Relaxed structures: W(110) on CaTiO3(001) (orthorhombic perovskite structure)

The metal film is strained to fit the substrate, and the learned potential PET-MAD placed it. DFT then relaxed the substrate's upper half and the film's two nearest planes, with the rest of the film rigid.

The substrate's slab alone (8 Ca, 24 O and 8 Ti atoms), relaxed in r2SCAN+rVV10:
40
Lattice="5.4347 0 0 0 7.6078 0 0 0 29.4873" pbc="T T F"
O 4.517 0.058 5.5
O 4.517 3.744 5.5
O 2.549 5.705 5.98
Ca 0.188 5.705 6.199
Ca 0.227 1.901 6.401
O 2.591 1.901 6.447
Ti 3.031 3.855 6.432
Ti 3.031 7.555 6.432
O 1.121 3.99 7.495
O 1.121 7.42 7.495
O 3.794 4.058 8.058
O 3.794 7.353 8.058
O 5.297 1.902 8.684
Ti 0.14 0.014 9.054
Ca 2.972 1.901 9.133
Ti 0.14 3.789 9.054
Ca 2.568 5.705 9.132
O 0.127 5.705 9.452
O 1.579 0.308 10.22
O 1.579 3.496 10.22
O 4.305 0.302 10.691
O 4.305 3.501 10.691
O 2.836 5.705 11.432
Ti 2.855 0.012 11.841
Ca 0.255 1.902 11.76
Ti 2.855 3.791 11.841
Ca 5.289 5.705 11.75
O 2.576 1.902 12.206
O 1.071 4.057 12.832
O 1.071 7.354 12.832
O 3.827 3.993 13.403
O 3.827 7.418 13.403
O 5.302 1.902 14.44
Ca 2.937 1.902 14.491
Ti 0.307 3.856 14.458
Ti 0.307 7.555 14.458
Ca 2.9 5.705 14.703
O 5.261 5.705 14.914
O 1.791 0.06 15.393
O 1.791 3.743 15.393

The strained film alone (24 W atoms), relaxed in r2SCAN+rVV10:
24
Lattice="5.4347 0 0 0 7.6078 0 0 0 29.4873" pbc="T T F"
W 0.928 1.12 17.491
W 3.645 1.12 17.491
W 0.022 3.656 17.491
W 2.74 3.656 17.491
W 1.834 6.192 17.491
W 4.551 6.192 17.491
W 1.834 2.388 19.677
W 4.551 2.388 19.677
W 0.928 4.924 19.677
W 3.645 4.924 19.677
W 0.022 7.46 19.677
W 2.739 7.46 19.677
W 0.927 1.12 21.947
W 3.645 1.12 21.947
W 0.022 3.656 21.947
W 2.739 3.656 21.947
W 1.833 6.192 21.947
W 4.55 6.192 21.947
W 1.833 2.388 24.183
W 4.55 2.388 24.183
W 0.927 4.924 24.183
W 3.645 4.924 24.183
W 0.022 7.46 24.183
W 2.739 7.46 24.183
